Relaxed structures from a DFT study of interstitial H in amorphous In-Ga-Zn oxide (In:Ga:Zn = 2:2:1)

They can include metastable forms and reference structures, such as a clean host or a free molecule. Learned potentials proposed many of the starting structures, and made any amorphous part.

A periodic cell (Ga28HIn28O98Zn14, charge +1), relaxed in HSE06:
169
Lattice="13.0333 0 0 0 13.0333 0 0 0 13.0333" pbc="T T T"
O 3.012 11.975 0.097
O 11.411 2.617 0.187
O 1.723 6.386 0.17
O 5.347 9.772 0.236
O 8.072 11.383 0.293
O 10.722 5.6 0.444
Zn 3.344 10.082 0.367
In 11.695 12.439 0.453
Ga 4.437 0.098 0.573
O 2.048 3.533 0.708
O 6.258 0.668 0.941
In 6.883 2.649 0.907
Ga 6.591 10.786 1.167
In 8.85 5.825 1.265
Zn 13.018 9.537 1.277
O 3.322 1.288 1.488
Ga 2.956 6.548 1.525
O 3.386 8.331 1.562
In 1.511 0.188 1.743
O 12.01 7.793 1.712
In 5.471 8.204 1.748
O 0.024 11.454 1.811
O 10.626 0.474 1.945
Ga 3.382 3.168 1.94
O 4.054 5.116 1.855
Ga 11.464 2.171 1.995
O 5.172 11.735 2.004
O 7.454 4.363 2.074
O 7.251 9.352 2.155
O 0.192 1.863 2.414
O 5.244 2.916 2.542
Ga 5.693 4.934 2.799
O 10.311 3.327 2.88
O 12.679 5.053 2.916
O 1.046 9.184 2.935
In 6.396 0.188 2.999
O 8.035 1.457 3.011
O 9.716 6.331 3.029
Ga 0.13 6.88 2.963
O 1.949 6.558 3.103
O 6.048 6.768 3.07
Ga 9.34 0.133 3.222
O 8.032 11.828 3.232
O 2.269 12.099 3.271
Ga 10.946 4.975 3.413
Zn 10.673 8.002 3.366
Zn 8.438 3.255 3.485
Ga 0.893 10.882 3.622
O 2.68 3.367 3.7
O 4.664 9.286 3.724
O 9.932 9.697 3.72
Ga 8.125 10.001 3.655
Zn 2.724 8.502 3.78
Zn 0.584 3.331 3.881
In 4.007 11.241 3.997
Zn 4.471 2.743 4.468
O 12.279 7.528 4.501
O 5.21 4.633 4.595
O 5.306 12.717 4.625
In 2.826 5.293 4.662
O 12.652 11.514 4.766
O 10.246 12.95 4.797
Zn 10.806 10.945 4.876
Zn 12.32 0.334 5.023
In 5.681 7.916 4.97
O 12.591 2.2 5.12
O 2.342 10.241 5.085
O 8.021 3.851 5.241
O 7.337 9.389 5.199
O 10.851 5.01 5.258
O 3.432 7.223 5.265
O 0.813 4.867 5.472
Ga 6.55 4.779 5.871
H 12.853 9.09 5.851
In 12.376 6.24 6.106
O 6.808 6.571 6.065
O 4.998 2.136 6.155
Ga 9.527 4.241 6.202
In 5.779 0.296 6.567
O 3.165 4.528 6.571
O 0.018 9.428 6.74
O 9.942 10.886 6.739
O 7.785 0.754 6.789
Ga 1.649 10.412 6.762
Ga 12.066 2.406 6.857
In 9.741 13.012 6.907
O 5.157 8.388 7.038
In 8.297 9.336 7.036
O 11.786 0.551 7.101
O 4.277 11.967 7.127
O 10.078 8.252 7.204
O 10.335 2.962 7.287
Ga 1.449 4.602 7.283
In 3.05 7.527 7.303
O 1.408 12.032 7.536
O 5.966 4.579 7.643
O 8.835 5.193 7.591
O 1.147 6.505 7.602
In 4.099 3.127 7.746
O 0.18 3.337 7.928
In 4.95 10.188 7.946
O 11.508 6.051 7.984
O 2.721 9.501 8.013
In 11.314 9.765 7.978
In 6.178 6.767 8.112
Ga 2.936 12.86 8.127
O 2.73 1.612 8.173
Ga 9.663 6.744 8.216
O 7.05 10.514 8.24
Zn 12.845 12.704 8.51
Ga 7.703 1.163 8.643
O 7.954 7.707 8.657
O 5.949 0.621 8.785
O 9.299 0.367 8.943
O 4.172 6.695 8.886
O 2.33 4.255 9.002
In 9.71 3.939 9.116
O 7.889 2.894 9.295
O 11.696 11.341 9.311
Ga 6.487 4.041 9.365
In 12.816 6.76 9.441
O 12.095 8.666 9.55
In 1.281 2.508 9.604
O 4.951 3.143 9.652
O 3.489 12.313 9.847
Ga 3.061 5.672 9.889
O 0.463 0.685 9.957
O 9.738 5.955 9.959
O 4.843 9.877 9.968
Zn 2.851 10.112 10.079
Ga 7.384 10.47 10.07
Zn 10.178 12.269 10.194
O 6.527 5.644 10.3
Ga 5.216 12.871 10.304
O 1.687 6.849 10.365
O 9.2 10.576 10.391
O 10.517 3.154 10.801
O 1.279 10.92 10.799
O 6.718 11.998 10.923
In 8.416 7.131 10.978
In 12.468 10.111 10.966
O 7.274 8.905 11.193
In 1.856 12.832 11.341
O 2.352 1.899 11.386
In 4.197 2.774 11.515
O 0.498 3.84 11.507
O 3.466 4.856 11.486
O 12.243 6.354 11.453
In 5.187 8.599 11.526
O 4.874 0.801 11.845
O 3.031 8.922 11.797
O 10.477 0.129 11.891
In 11.578 4.465 11.998
Ga 1.614 7.772 11.961
Ga 10.072 1.883 12.089
Ga 6.028 5.486 12.153
Zn 7.567 0.026 12.421
Ga 1.861 4.738 12.394
In 9.29 10.013 12.386
O 9.831 8.041 12.45
O 0.099 8.666 12.497
O 8.315 1.832 12.615
O 5.732 3.732 12.591
O 7.764 5.984 12.629
O 11.29 10.594 12.648
Zn 0.764 2.302 12.808
O 5.192 6.973 12.802
O 0.474 0.4 12.948
Ga 11.508 7.292 12.921

A periodic cell (Ga28HIn28O98Zn14, charge -1), relaxed in r2SCAN:
169
Lattice="13.0333 0 0 0 13.0333 0 0 0 13.0333" pbc="T T T"
H 8.899 3.828 0.04
O 0.516 0.291 0.057
Zn 0.824 2.24 0.061
In 7.486 2.765 0.196
O 1.811 6.323 0.24
O 8.212 11.31 0.23
O 10.738 5.537 0.318
In 11.664 12.321 0.426
O 2.564 3.316 0.508
O 5.4 9.825 0.502
Ga 4.278 12.934 0.481
Zn 3.298 10.096 0.815
O 7.159 0.952 0.989
Zn 12.796 9.401 1.137
In 8.84 5.528 1.159
Ga 6.828 10.881 1.346
Ga 3.149 6.414 1.545
O 3.201 0.996 1.573
O 11.938 7.69 1.587
Ga 11.313 2.152 1.822
O 3.508 8.185 1.832
O 12.94 11.195 1.776
O 5.405 12.087 1.774
In 5.615 8.23 1.899
In 1.325 0.126 2.039
O 10.625 0.395 1.951
O 4.183 4.926 1.969
O 0.138 2.086 2.08
Ga 3.501 2.916 2.054
O 7.342 4.252 2.126
O 7.432 9.291 2.18
O 2.662 11.242 2.343
O 10.216 3.351 2.699
O 5.171 2.444 2.824
O 12.676 5.034 2.783
In 6.362 0.643 2.896
Ga 5.796 4.946 2.904
O 9.663 6.25 2.907
Ga 0.199 6.908 2.885
O 0.976 8.875 2.877
O 1.988 6.339 3.043
O 8.018 11.685 3.079
O 6.097 6.756 3.218
Zn 10.625 7.898 3.235
Ga 10.943 4.96 3.305
Ga 1.079 10.68 3.334
Ga 9.376 12.954 3.276
Zn 8.363 3.117 3.398
O 8.202 1.264 3.704
O 2.612 3.223 3.702
Zn 2.791 8.396 3.73
Ga 8.239 9.937 3.728
Zn 0.507 3.432 3.767
O 4.846 9.353 3.775
O 10.054 9.616 3.785
In 4.103 11.267 3.902
O 0.755 12.464 3.945
O 12.184 7.373 4.372
O 5.337 12.766 4.533
Zn 4.402 2.607 4.624
O 5.17 4.535 4.631
In 2.872 5.194 4.621
O 10.495 12.562 4.734
O 2.3 10.332 4.849
Zn 12.384 0.307 4.856
O 12.466 2.24 4.903
In 5.723 7.935 5.061
Zn 10.984 10.613 5.128
O 7.942 3.847 5.161
O 10.852 4.908 5.154
O 3.466 7.181 5.191
O 7.419 9.34 5.26
O 0.807 4.837 5.415
Ga 6.513 4.721 5.926
In 12.323 6.197 6.029
Ga 9.483 4.178 6.066
O 6.765 6.514 6.145
O 12.638 10.185 6.207
O 5.015 2.053 6.286
In 5.852 0.196 6.549
Ga 1.45 10.509 6.51
O 3.14 4.431 6.571
Ga 12.05 2.383 6.675
O 9.814 10.86 6.846
In 9.802 12.995 6.842
O 11.869 0.501 6.928
O 7.83 0.663 6.852
O 10.287 2.842 7.106
O 5.123 8.378 7.096
O 4.28 11.96 7.105
Ga 1.409 4.547 7.227
In 2.994 7.507 7.215
O 10.061 8.209 7.197
In 8.254 9.35 7.172
O 8.858 5.162 7.472
O 1.101 6.472 7.537
O 1.419 12.089 7.451
O 2.545 9.484 7.62
O 5.922 4.517 7.698
In 4.104 3.093 7.831
O 0.141 3.265 7.816
O 11.494 5.948 7.94
In 11.387 9.724 7.859
In 4.678 10.14 8.047
Ga 2.949 12.857 8.099
O 2.676 1.609 8.164
In 6.124 6.742 8.17
Ga 9.666 6.687 8.182
O 6.846 10.454 8.291
Zn 12.844 12.663 8.434
Ga 7.777 1.138 8.718
O 7.947 7.661 8.703
O 4.098 6.597 8.777
O 9.447 0.434 8.928
O 6.022 0.613 8.872
In 9.779 3.887 8.958
O 2.168 4.278 9.034
O 7.912 2.937 9.182
O 11.713 11.275 9.248
Ga 6.463 3.993 9.434
In 12.875 6.676 9.376
O 12.21 8.607 9.39
In 1.218 2.463 9.569
O 4.919 3.099 9.764
O 3.529 12.367 9.835
O 0.298 0.686 9.933
Ga 3.025 5.662 9.879
O 9.682 5.836 9.913
O 4.674 9.718 10.075
Ga 7.237 10.412 10.096
Zn 10.143 12.113 10.068
O 6.482 5.655 10.315
O 9.089 10.505 10.284
O 1.749 6.925 10.364
Ga 5.215 12.96 10.395
O 10.813 3.004 10.473
Zn 3.046 10.462 10.804
O 1.222 10.945 10.752
In 8.348 7.06 10.911
In 12.469 10.018 10.883
O 6.548 11.857 11.028
O 7.199 8.869 11.245
O 2.364 1.821 11.272
O 12.276 6.175 11.316
In 1.694 12.871 11.331
O 3.483 4.884 11.469
O 8.351 1.555 11.64
Ga 10.183 1.667 11.621
In 4.134 2.781 11.689
O 10.681 12.965 11.73
O 0.532 3.716 11.797
In 5.155 8.66 11.795
In 11.552 4.312 11.925
O 5.021 0.858 12.046
Ga 1.675 7.723 12.015
Ga 5.944 5.548 12.193
O 9.914 7.957 12.152
O 3.005 8.957 12.194
In 9.28 9.886 12.283
O 0.056 8.511 12.378
Zn 7.632 12.939 12.364
O 5.814 3.757 12.519
Ga 1.93 4.684 12.466
O 11.3 10.437 12.62
O 3.201 11.759 12.608
O 7.607 6.23 12.718
Ga 11.517 7.172 12.759
O 4.985 6.912 12.945
O 11.188 2.46 13.032

A periodic cell (Ga28HIn28O98Zn14, charge -1), relaxed in HSE06:
169
Lattice="13.0333 0 0 0 13.0333 0 0 0 13.0333" pbc="T T T"
O 11.188 2.482 0.018
O 0.523 0.306 0.057
Zn 0.813 2.261 0.099
H 8.923 3.765 0.136
In 7.46 2.764 0.201
O 1.836 6.317 0.238
O 8.2 11.296 0.222
O 10.726 5.55 0.293
In 11.683 12.328 0.417
O 2.605 3.305 0.502
O 5.396 9.815 0.502
Ga 4.281 12.945 0.477
Zn 3.309 10.108 0.81
O 7.102 0.961 0.977
Zn 12.819 9.389 1.143
In 8.844 5.501 1.151
Ga 6.822 10.873 1.341
O 3.188 0.984 1.575
Ga 3.126 6.405 1.578
O 11.943 7.683 1.583
O 12.959 11.197 1.747
Ga 11.307 2.144 1.831
O 3.512 8.166 1.837
O 5.409 12.084 1.757
O 10.631 0.383 1.947
In 5.6 8.231 1.899
In 1.326 0.116 2.031
O 4.183 4.938 1.981
O 0.13 2.072 2.092
Ga 3.502 2.901 2.062
O 7.326 4.265 2.14
O 7.4 9.296 2.197
O 2.674 11.239 2.352
O 10.222 3.332 2.728
O 5.151 2.41 2.834
O 12.663 5.028 2.797
In 6.348 0.629 2.891
Ga 5.792 4.977 2.909
O 9.664 6.231 2.887
Ga 0.18 6.896 2.889
O 0.97 8.885 2.885
O 1.967 6.341 3.06
O 8.032 11.675 3.075
O 6.088 6.778 3.226
Zn 10.619 7.882 3.234
Ga 10.933 4.948 3.316
Ga 1.086 10.687 3.325
Ga 9.375 12.949 3.273
Zn 8.352 3.118 3.407
O 8.188 1.256 3.664
O 2.609 3.241 3.697
Zn 2.785 8.394 3.736
Ga 8.229 9.934 3.731
Zn 0.504 3.424 3.778
O 4.82 9.343 3.794
O 10.035 9.593 3.796
In 4.092 11.252 3.917
O 0.735 12.463 3.92
O 12.179 7.364 4.377
O 5.345 12.727 4.528
Zn 4.397 2.625 4.629
O 5.182 4.536 4.628
In 2.857 5.196 4.633
O 10.488 12.557 4.733
Zn 12.375 0.314 4.852
O 12.466 2.24 4.925
O 2.289 10.349 4.852
In 5.723 7.943 5.067
Zn 10.964 10.599 5.133
O 7.958 3.849 5.176
O 10.845 4.921 5.16
O 3.449 7.167 5.203
O 7.415 9.342 5.27
O 0.808 4.847 5.427
Ga 6.523 4.726 5.918
In 12.328 6.189 6.025
Ga 9.492 4.186 6.083
O 6.75 6.517 6.143
O 12.63 10.18 6.223
O 5.021 2.03 6.274
In 5.851 0.182 6.534
Ga 1.442 10.501 6.512
O 3.132 4.376 6.55
Ga 12.046 2.376 6.694
O 7.827 0.638 6.833
O 9.808 10.854 6.848
In 9.794 12.968 6.843
O 11.847 0.5 6.933
O 10.305 2.88 7.14
O 5.118 8.376 7.095
O 4.303 11.941 7.121
Ga 1.417 4.542 7.231
In 2.991 7.51 7.216
O 10.044 8.239 7.235
In 8.244 9.352 7.176
O 1.428 12.081 7.447
O 8.865 5.17 7.48
O 1.121 6.46 7.55
O 2.548 9.478 7.605
O 5.925 4.512 7.682
In 4.122 3.075 7.809
O 0.161 3.251 7.81
O 11.507 6.003 7.926
In 11.386 9.732 7.868
O 2.704 1.589 8.134
In 4.686 10.125 8.057
Ga 2.961 12.835 8.095
In 6.117 6.739 8.162
Ga 9.663 6.697 8.179
O 6.847 10.437 8.305
Zn 12.848 12.655 8.426
Ga 7.774 1.138 8.688
O 7.927 7.657 8.693
O 4.092 6.582 8.756
O 9.428 0.417 8.907
O 6.029 0.607 8.863
In 9.753 3.901 8.981
O 2.175 4.267 9.027
O 7.904 2.932 9.173
O 11.713 11.274 9.25
Ga 6.457 3.993 9.415
In 12.881 6.699 9.371
O 12.252 8.633 9.381
In 1.264 2.434 9.517
O 4.919 3.095 9.739
O 3.531 12.374 9.833
O 0.325 0.688 9.911
Ga 3.019 5.658 9.866
O 9.674 5.858 9.899
O 4.649 9.708 10.074
Ga 7.247 10.423 10.104
Zn 10.162 12.14 10.078
O 6.481 5.648 10.29
O 9.088 10.538 10.301
O 1.747 6.912 10.373
Ga 5.215 12.966 10.384
O 10.778 3.039 10.505
Zn 3.044 10.481 10.83
O 1.22 10.975 10.778
In 8.357 7.08 10.904
In 12.491 10.025 10.88
O 6.537 11.862 11.025
O 2.369 1.842 11.243
O 7.196 8.87 11.228
O 12.258 6.186 11.293
In 1.695 12.899 11.334
O 3.486 4.88 11.451
O 8.354 1.566 11.672
Ga 10.178 1.694 11.656
In 4.14 2.787 11.662
O 10.696 12.999 11.739
In 5.16 8.674 11.789
O 0.53 3.738 11.868
In 11.57 4.325 11.933
O 4.999 0.865 12.029
Ga 1.683 7.718 12.02
O 9.915 7.986 12.142
Ga 5.971 5.552 12.164
O 3.006 8.955 12.2
In 9.304 9.912 12.274
O 0.063 8.509 12.375
Zn 7.616 12.943 12.372
O 5.822 3.762 12.489
Ga 1.96 4.677 12.475
O 11.312 10.463 12.59
O 3.199 11.776 12.609
O 7.653 6.181 12.677
Ga 11.509 7.18 12.744
O 5.046 6.93 12.915

A periodic cell (Ga28HIn28O98Zn14, charge -1), relaxed in r2SCAN:
169
Lattice="13.0333 0 0 0 13.0333 0 0 0 13.0333" pbc="T T T"
O 0.543 0.403 0.096
Zn 0.59 2.369 0.081
O 11.359 2.551 0.162
O 1.709 6.406 0.187
O 8.126 11.291 0.336
O 10.482 5.6 0.408
In 11.726 12.382 0.414
In 6.81 2.628 0.459
O 5.424 9.636 0.45
Ga 4.567 0.04 0.576
O 2.027 3.607 0.795
Zn 3.372 10.182 0.789
O 6.375 0.668 1.023
Zn 12.833 9.463 1.192
In 8.551 5.824 1.345
Ga 6.73 10.646 1.329
O 5.001 3.404 1.438
O 3.255 1.043 1.549
Ga 2.819 6.611 1.62
O 11.825 7.781 1.629
O 3.379 8.348 1.745
In 5.503 7.998 1.846
O 12.961 11.299 1.78
Ga 3.294 2.888 1.89
O 7.546 3.965 1.913
O 10.685 0.389 1.962
Ga 11.389 2.132 1.994
O 5.343 11.714 2.042
In 1.373 0.142 2.068
O 0.183 2.045 2.285
O 6.675 6.39 2.33
O 7.364 9.195 2.302
O 2.631 11.28 2.377
Ga 5.74 4.782 2.539
O 4.069 5.682 2.542
O 12.609 5.092 2.787
O 10.304 3.282 2.879
Ga 0.013 6.984 2.939
O 0.84 8.98 2.929
O 9.616 6.251 3.061
In 6.513 0.173 3.164
O 1.779 6.558 3.163
O 8.141 11.672 3.2
Ga 9.531 12.904 3.326
H 5.262 1.561 3.379
Zn 8.433 3.061 3.406
Ga 10.899 4.957 3.355
Zn 10.51 7.906 3.385
Ga 1.073 10.742 3.385
O 8.281 1.198 3.505
O 2.784 3.199 3.656
O 4.835 9.113 3.704
Zn 0.476 3.485 3.828
Zn 2.682 8.401 3.778
Ga 8.216 9.913 3.786
In 4.151 11.097 3.845
O 10.038 9.65 3.862
O 0.814 12.492 4.021
O 5.407 4.298 4.357
Zn 4.491 2.493 4.489
In 2.99 5.237 4.462
O 12.098 7.441 4.469
O 5.599 12.196 4.785
O 10.611 12.577 4.799
O 2.341 10.274 4.876
Zn 12.49 0.351 4.965
O 12.495 2.275 5.009
O 8.073 3.799 5.154
O 10.921 4.909 5.22
O 3.506 7.194 5.222
In 5.693 8.047 5.193
Zn 11.035 10.603 5.181
O 7.431 9.332 5.341
O 0.878 4.849 5.353
Ga 6.563 4.65 5.769
O 6.686 6.464 5.98
Ga 9.546 4.194 6.127
In 12.396 6.204 6.056
O 4.956 1.899 6.206
O 12.684 10.199 6.25
O 3.221 4.5 6.453
Ga 1.495 10.513 6.549
In 5.86 0.09 6.637
O 7.865 0.686 6.789
Ga 12.067 2.429 6.769
O 9.868 10.899 6.899
In 9.851 13.014 6.877
O 11.903 0.549 7.023
O 10.31 2.892 7.236
Ga 1.485 4.574 7.163
In 2.997 7.473 7.234
O 10.133 8.28 7.226
O 5.171 8.373 7.185
In 8.303 9.422 7.238
O 4.218 11.976 7.235
O 8.856 5.204 7.489
O 1.108 6.473 7.523
O 1.407 12.072 7.527
O 6.005 4.451 7.563
O 2.58 9.461 7.644
In 4.103 3.075 7.664
O 0.165 3.369 7.843
In 11.45 9.78 7.922
O 11.525 5.986 7.957
In 6.18 6.658 8.095
Ga 9.708 6.733 8.143
In 4.673 10.149 8.073
O 2.628 1.666 8.169
Ga 2.904 12.916 8.161
O 6.852 10.558 8.276
Zn 12.878 12.726 8.533
Ga 7.798 1.175 8.624
O 7.974 7.7 8.615
O 6.051 0.636 8.827
O 4.124 6.633 8.818
O 9.441 0.468 8.938
In 9.733 3.945 9.047
O 2.251 4.311 8.954
O 7.912 2.909 9.274
O 11.737 11.337 9.333
Ga 6.454 3.977 9.392
In 12.821 6.694 9.444
O 12.331 8.68 9.431
In 1.216 2.585 9.617
O 4.858 3.155 9.571
Ga 3.029 5.674 9.878
O 9.758 5.934 9.892
O 3.511 12.523 9.919
O 0.371 0.77 10
O 6.534 5.725 10.088
O 4.789 9.942 10.118
Ga 7.199 10.506 10.097
Zn 10.171 12.217 10.128
O 9.064 10.62 10.286
Ga 5.248 0.013 10.378
O 1.693 6.876 10.389
O 10.564 3.113 10.718
In 8.412 7.172 10.843
In 12.558 10.102 10.936
Zn 3.136 10.636 10.898
O 1.288 11.095 10.93
O 6.614 11.998 11.046
O 7.205 8.916 11.181
In 1.806 -0.001 11.431
O 2.333 2.022 11.41
In 4.181 2.879 11.492
O 3.392 4.864 11.494
O 12.195 6.309 11.454
O 0.413 3.818 11.622
In 5.147 8.616 11.676
O 10.576 0.055 11.822
O 5.037 1.028 11.929
Ga 10.116 1.797 11.947
O 6.07 3.762 11.914
In 11.457 4.449 12.035
Ga 6.071 5.578 11.977
Ga 1.656 7.819 11.982
O 3.039 9 12.084
O 9.857 8.074 12.19
In 9.284 10.016 12.268
O 8.356 1.688 12.416
Ga 1.795 4.741 12.421
O 0.091 8.644 12.436
O 7.755 6.072 12.504
Zn 7.597 12.946 12.499
O 11.289 10.542 12.592
O 5.034 6.851 12.74
O 3.449 11.878 12.696
Ga 11.367 7.226 12.883

A periodic cell (Ga28HIn28O98Zn14, charge -1), relaxed in HSE06:
169
Lattice="13.0333 0 0 0 13.0333 0 0 0 13.0333" pbc="T T T"
O 0.549 0.423 0.087
Zn 0.565 2.39 0.126
O 11.32 2.569 0.186
O 1.743 6.396 0.18
O 8.124 11.274 0.339
O 10.473 5.609 0.389
In 11.741 12.395 0.407
In 6.795 2.625 0.466
O 5.441 9.617 0.465
Ga 4.554 0.057 0.565
O 2.05 3.595 0.798
Zn 3.392 10.184 0.8
O 6.346 0.666 1.018
Zn 12.861 9.455 1.194
In 8.545 5.801 1.324
Ga 6.74 10.635 1.346
O 5.012 3.385 1.477
O 3.247 1.04 1.557
Ga 2.828 6.606 1.627
O 11.842 7.771 1.619
O 12.992 11.309 1.743
O 3.406 8.331 1.765
Ga 3.301 2.883 1.903
O 7.556 3.956 1.903
In 5.512 8.005 1.865
O 10.691 0.373 1.969
Ga 11.371 2.124 2.003
In 1.374 0.137 2.052
O 5.361 11.7 2.055
O 0.166 2.037 2.278
O 6.661 6.377 2.277
O 7.359 9.19 2.329
O 2.653 11.285 2.384
Ga 5.735 4.779 2.539
O 4.056 5.662 2.558
O 12.592 5.079 2.793
O 10.306 3.268 2.913
Ga 0.003 6.955 2.932
O 0.844 8.998 2.934
O 9.614 6.244 3.029
In 6.501 0.164 3.161
O 1.769 6.558 3.153
O 8.138 11.662 3.208
Ga 9.521 12.897 3.324
H 5.246 1.541 3.363
Zn 8.425 3.052 3.414
Ga 10.884 4.952 3.365
Zn 10.515 7.895 3.38
Ga 1.095 10.754 3.376
O 8.265 1.185 3.475
O 2.788 3.204 3.663
O 4.843 9.111 3.725
Zn 0.47 3.478 3.836
Zn 2.67 8.398 3.784
Ga 8.211 9.911 3.806
In 4.163 11.09 3.845
O 10.025 9.629 3.88
O 0.798 12.497 3.991
O 5.439 4.29 4.352
Zn 4.503 2.5 4.494
In 2.974 5.24 4.462
O 12.103 7.426 4.462
O 5.582 12.208 4.786
O 10.598 12.571 4.799
Zn 12.475 0.354 4.95
O 2.344 10.293 4.875
O 12.492 2.273 5.018
O 8.092 3.812 5.162
O 10.914 4.933 5.225
O 3.488 7.19 5.231
In 5.686 8.071 5.22
Zn 11.022 10.594 5.192
O 0.875 4.86 5.352
O 7.428 9.342 5.364
Ga 6.582 4.671 5.754
O 6.673 6.482 5.976
Ga 9.559 4.203 6.142
In 12.402 6.204 6.054
O 4.968 1.891 6.208
O 12.681 10.197 6.266
O 3.21 4.47 6.431
Ga 1.495 10.509 6.546
In 5.86 0.089 6.635
O 7.867 0.661 6.785
Ga 12.065 2.422 6.777
O 9.866 10.893 6.908
In 9.846 12.99 6.88
O 11.883 0.549 7.02
Ga 1.488 4.576 7.157
In 2.987 7.479 7.233
O 5.163 8.378 7.198
O 10.333 2.929 7.263
O 10.121 8.306 7.269
In 8.297 9.422 7.254
O 4.245 11.964 7.26
O 6.005 4.466 7.535
O 8.866 5.211 7.496
O 1.116 6.47 7.518
O 1.421 12.069 7.518
In 4.105 3.071 7.641
O 2.583 9.459 7.63
O 0.184 3.356 7.828
In 11.454 9.788 7.932
O 11.537 6.034 7.952
O 2.651 1.654 8.145
In 6.171 6.665 8.092
Ga 9.703 6.741 8.146
In 4.675 10.141 8.097
Ga 2.916 12.904 8.159
O 6.855 10.532 8.305
Zn 12.882 12.719 8.516
Ga 7.803 1.167 8.612
O 7.958 7.694 8.61
O 6.07 0.615 8.83
O 4.111 6.615 8.791
O 9.436 0.451 8.925
O 2.25 4.307 8.941
In 9.719 3.959 9.064
O 7.913 2.908 9.24
Ga 6.46 3.981 9.333
O 11.742 11.337 9.335
In 12.819 6.722 9.447
O 12.354 8.704 9.432
O 4.879 3.144 9.534
In 1.249 2.567 9.573
Ga 3.013 5.678 9.865
O 9.746 5.951 9.885
O 3.509 12.529 9.919
O 0.385 0.779 9.969
O 6.531 5.701 10.064
O 4.749 9.92 10.127
Ga 7.215 10.507 10.116
Zn 10.191 12.237 10.142
O 9.066 10.646 10.322
Ga 5.246 0.007 10.375
O 1.687 6.882 10.387
O 10.522 3.142 10.748
In 8.418 7.186 10.849
In 12.578 10.11 10.937
Zn 3.13 10.651 10.935
O 1.284 11.124 10.952
O 6.594 11.984 11.056
O 7.196 8.909 11.165
In 1.794 0.028 11.416
O 2.347 2.035 11.359
In 4.191 2.879 11.441
O 12.178 6.314 11.438
O 3.378 4.848 11.463
O 0.4 3.818 11.679
In 5.147 8.626 11.686
O 10.591 0.086 11.832
O 5.023 1.033 11.914
O 6.04 3.762 11.946
Ga 6.081 5.574 11.948
Ga 10.092 1.815 11.973
In 11.461 4.455 12.043
Ga 1.666 7.814 11.987
O 3.037 9.003 12.111
O 9.855 8.094 12.196
In 9.313 10.035 12.28
O 8.336 1.678 12.433
Ga 1.812 4.723 12.427
O 0.102 8.646 12.429
O 7.762 6.065 12.482
Zn 7.57 12.935 12.511
O 11.304 10.57 12.57
O 5.038 6.847 12.687
O 3.452 11.886 12.703
Ga 11.36 7.227 12.875
